Relaxed surfaces of AgHg2InS4 (I-42m)

Miller indices refer to the conventional cell with roughly a = 5.8 Å, c = 11.8 Å. A slab's termination, or an adsorbate's site, needn't be the most stable one. Unless it was free, the lattice is the bulk crystal's, which may come from another functional.

A (001) slab (3 Ag, 6 Hg, 3 In and 12 S atoms), relaxed in r2SCAN+rVV10:
24
Lattice="5.8792 0 0 0 5.8792 0 0 0 31.698" pbc="T T F"
Hg 0 2.94 8.43
S 4.144 1.389 8.584
S 1.735 4.491 8.584
Ag 0 0 9.909
In 2.94 2.94 10.131
S 1.443 1.49 11.475
S 4.437 4.389 11.475
Hg 2.94 0 12.905
Hg 0 2.94 13.025
S 4.416 1.428 14.453
S 1.463 4.451 14.453
In 0 0 15.849
Ag 2.94 2.94 15.849
S 1.463 1.428 17.245
S 4.416 4.451 17.245
Hg 0 2.94 18.673
Hg 2.94 0 18.793
S 4.437 1.49 20.223
S 1.443 4.389 20.223
In 2.94 2.94 21.567
Ag 0 0 21.789
S 1.735 1.389 23.114
S 4.144 4.491 23.114
Hg 0 2.94 23.268

A (001) slab (3 Ag, 6 Hg, 3 In and 12 S atoms), relaxed in r2SCAN+rVV10 with the first 12 atoms held:
24
Lattice="5.8792 0 0 0 5.8792 0 0 0 30.3017" pbc="T T F"
S 4.435 1.444 11.57
S 1.444 4.435 11.57
In 0 0 12.966
Ag 2.94 2.94 12.966
S 1.444 1.444 14.362
S 4.435 4.435 14.362
Hg 2.94 0 15.849
Hg 0 2.94 15.849
S 4.384 1.495 17.336
S 1.495 4.384 17.336
Ag 0 0 18.732
In 2.94 2.94 18.732
In 2.94 2.94 6.585
Ag 0 0 8.291
S 1.646 1.646 8.557
S 4.233 4.233 8.557
Hg 2.94 0 10.068
Hg 0 2.94 10.068
S 1.52 1.52 20.131
S 4.359 4.359 20.131
Hg 2.94 0 21.663
Hg 0 2.94 21.663
S 5.14 0.739 22.989
S 0.739 5.14 22.989

A (101) slab (6 Ag, 12 Hg, 6 In and 24 S atoms), relaxed in r2SCAN+rVV10:
48
Lattice="5.8792 0 0 0 12.9442 0 0 0 30.1134" pbc="T T F"
S 1.211 4.486 7.718
S 4.214 10.798 7.79
Ag 0.021 12.375 8.24
Hg 2.914 3.594 9.012
S 1.778 0.734 9.122
S 4.332 6.969 9.053
Hg 5.568 9.145 9.117
In 0.068 5.222 9.728
In 2.953 11.6 9.759
S 4.638 3.219 10.584
S 1.612 9.648 10.561
Hg 0.099 0.919 10.988
Hg 3.076 7.507 11.159
S 1.41 5.714 11.764
S 4.344 12.139 11.77
Ag 2.938 3.771 12.399
Ag 0.037 10.263 12.449
S 1.381 1.88 13.065
S 4.393 8.36 13.167
Hg 2.933 0.028 13.776
Hg 5.853 6.357 13.778
S 4.413 4.35 14.398
S 1.534 10.875 14.401
In 5.869 2.453 15.035
In 2.929 8.953 15.078
S 4.474 0.53 15.712
S 1.473 7.055 15.716
Hg 2.914 5.048 16.335
Hg 5.873 11.377 16.338
S 1.453 3.046 16.947
S 4.32 9.526 17.049
Ag 2.976 1.142 17.664
Ag 5.878 7.635 17.715
S 4.35 5.691 18.349
S 1.405 12.211 18.344
Hg 0.136 3.898 18.954
Hg 3.039 10.486 19.125
S 1.699 8.186 19.529
S 4.551 1.758 19.553
In 3.007 6.183 20.385
In 0.013 12.75 20.354
Hg 2.628 2.261 20.996
S 4.717 10.671 20.991
S 1.393 4.437 21.061
Hg 5.853 7.811 21.101
Ag 2.96 11.974 21.874
S 1.275 0.608 22.323
S 4.15 6.919 22.395
